Relaxed structures: CuSn with Bi on 2 of 10 Sn sites

The cell and atoms relaxed within their starting symmetry. The learned potential PET-MAD chose the sites of any additives.

The crystal (Bi2Cu10Sn8), relaxed in r2SCAN:
{"group": "C2", "cell": {"a": 16.136, "b": 7.248, "c": 6.567, "beta": 90.93}, "sites": [["Bi", "4c", 0.1998, 0.3843, 0.101], ["Cu", "4c", 0.0476, 0.5528, 0.1531], ["Cu", "4c", 0.0494, 0.0517, 0.6497], ["Cu", "4c", 0.1461, 0.0455, 0.9523], ["Cu", "4c", 0.1481, 0.5546, 0.4558], ["Cu", "4c", 0.2485, 0.0448, 0.2587], ["Sn", "2a", 0, 0.2178, 0], ["Sn", "2b", 0, 0.3834, 0.5], ["Sn", "4c", 0.0987, 0.8834, 0.3024], ["Sn", "4c", 0.0988, 0.7174, 0.7993], ["Sn", "4c", 0.1985, 0.215, 0.6002]]}
